Relaxed structures: K0.5Ag0.5NbO3/CaHf0.5Sn0.5O3 on NdScO3(001)

Each layer is strained to the substrate's lattice, and an alloy is one ordered cell. In a superlattice, the layers' middles were held while the interfaces relaxed.

Bulk CaHf0.5Sn0.5O3, strained in its (001) plane, started from a⁻a⁻c⁺ tilts (CaHf0.5Sn0.5O3), relaxed in r2SCAN:
{"group": "P2_1/c", "cell": {"a": 5.683, "b": 5.683, "c": 9.708, "beta": 125.69}, "sites": [["Ca", "4e", 0.2381, 0.5453, 0.2484], ["Hf", "2d", 0.5, 0, 0.5], ["O", "4e", 0.1502, 0.7036, 0.9481], ["O", "4e", 0.2425, 0.2036, 0.9464], ["O", "4e", 0.3503, 0.5364, 0.7486], ["Sn", "2a", 0, 0, 0]]}

Bulk CaHf0.5Sn0.5O3, strained in its (001) plane, started from a⁻a⁻c⁻ tilts (CaHf0.5Sn0.5O3), relaxed in r2SCAN:
{"group": "P-1", "cell": {"a": 5.65, "b": 5.65, "c": 5.656, "alpha": 90.62, "beta": 119.64, "gamma": 119.61}, "sites": [["Ca", "2i", 0.4818, 0.2624, 0.7387], ["Hf", "1a", 0, 0, 0], ["O", "2i", 0.0852, 0.8436, 0.739], ["O", "2i", 0.0876, 0.3407, 0.8387], ["O", "2i", 0.498, 0.7361, 0.6618], ["Sn", "1g", 0, 0.5, 0.5]]}

A superlattice of the two layers (6 Ag, 11 Ca, 6 Hf, 7 K, 13 Nb, 72 O and 5 Sn atoms), relaxed in r2SCAN:
120
Lattice="5.683 0 0 0 5.683 0 -0.0514 0 47.4287" pbc="T T T"
Hf 5.676 5.647 0.002
O 4 1.321 0.361
O 4.376 4.118 0.416
Ca 5.603 2.612 1.924
Ca 2.849 5.444 1.944
O 0.511 0.245 1.983
O 2.317 2.958 1.951
O 3.968 1.146 3.531
O 4.523 3.995 3.518
Sn 5.654 0.01 3.944
Hf 2.833 2.839 3.95
O 1.668 4.533 4.323
O 1.134 1.684 4.364
Ca 2.76 0.258 5.917
O 3.407 2.638 5.926
Ca 0.043 3.099 5.904
O 5.086 5.469 5.901
O 1.141 1.684 7.462
O 1.676 4.526 7.475
Hf 5.664 0 7.884
Sn 2.823 2.841 7.884
O 3.97 1.157 8.293
O 4.505 3.999 8.307
O 2.24 3.048 9.844
Ca 2.877 5.425 9.842
O 0.555 0.207 9.867
Ca 5.601 2.584 9.868
O 3.973 1.157 11.404
O 4.508 3.999 11.417
Sn 5.655 0 11.826
Hf 2.813 2.841 11.826
O 1.119 1.684 12.235
O 1.654 4.526 12.249
Ca 2.75 0.258 13.81
O 3.387 2.635 13.809
Ca 0.026 3.099 13.785
O 5.072 5.476 13.786
O 1.125 1.679 15.322
O 1.653 4.525 15.37
Hf 5.639 0.015 15.77
Sn 2.802 2.839 15.763
O 3.936 1.15 16.169
O 4.478 4.004 16.216
O 0.518 0.237 17.744
O 2.227 3.015 17.718
Ca 2.841 5.423 17.731
Ca 5.561 2.63 17.82
O 3.957 1.202 19.307
O 4.391 4.065 19.395
Sn 5.619 0.028 19.701
Hf 2.716 2.829 19.701
O 1.481 4.427 19.991
O 0.997 1.739 20.096
K 2.766 0.128 21.695
Ca 5.645 3.146 21.673
O 3.208 2.83 21.766
O 5.361 5.515 21.787
O 1.244 1.53 23.466
O 1.458 4.285 23.503
Nb 5.605 0.184 23.68
Nb 2.832 2.999 23.672
O 4.132 1.316 23.806
O 4.339 4.125 23.872
K 2.741 0.024 25.677
O 2.651 2.814 25.658
Ag 5.574 2.913 25.731
O 0.09 5.674 25.651
Nb 5.478 0.007 27.622
O 4.245 1.432 27.569
Nb 2.602 2.839 27.633
O 4.214 4.283 27.564
O 1.394 1.404 27.703
O 1.371 4.25 27.695
O 2.872 2.841 29.607
K 2.755 5.68 29.625
O 5.603 5.677 29.605
Ag 5.537 2.848 29.661
Nb 5.632 0 31.584
O 1.368 1.422 31.584
O 4.212 1.422 31.584
Nb 2.79 2.841 31.584
O 1.368 4.261 31.585
O 4.212 4.261 31.584
K 2.79 0 33.565
O 5.631 0 33.565
O 2.791 2.841 33.565
Ag 5.632 2.842 33.565
Nb 5.632 0 35.545
O 1.368 1.422 35.545
O 4.212 1.422 35.546
Nb 2.79 2.841 35.545
O 1.368 4.261 35.545
O 4.212 4.261 35.546
K 2.79 0 37.526
O 5.632 0 37.526
O 2.789 2.842 37.526
Ag 5.632 2.841 37.526
Nb 5.638 0.175 39.516
O 1.375 1.398 39.482
O 4.218 1.408 39.535
Nb 2.781 2.999 39.502
O 1.367 4.237 39.468
O 4.199 4.241 39.527
K 2.788 0.089 41.475
O 2.698 2.825 41.484
Ag -0.044 3.028 41.468
O 0.02 5.614 41.476
O 4.201 4.256 43.333
O 4.224 1.421 43.38
Nb 2.808 3.015 43.441
Nb 5.63 0.19 43.472
O 1.376 1.414 43.548
O 1.393 4.239 43.539
K 2.792 0.088 45.398
Ag 5.602 2.96 45.406
O 5.475 5.56 45.38
O 3.051 2.872 45.471
O 1.103 1.77 47.187
Nb 2.704 2.836 47.406
O 1.639 4.522 47.357
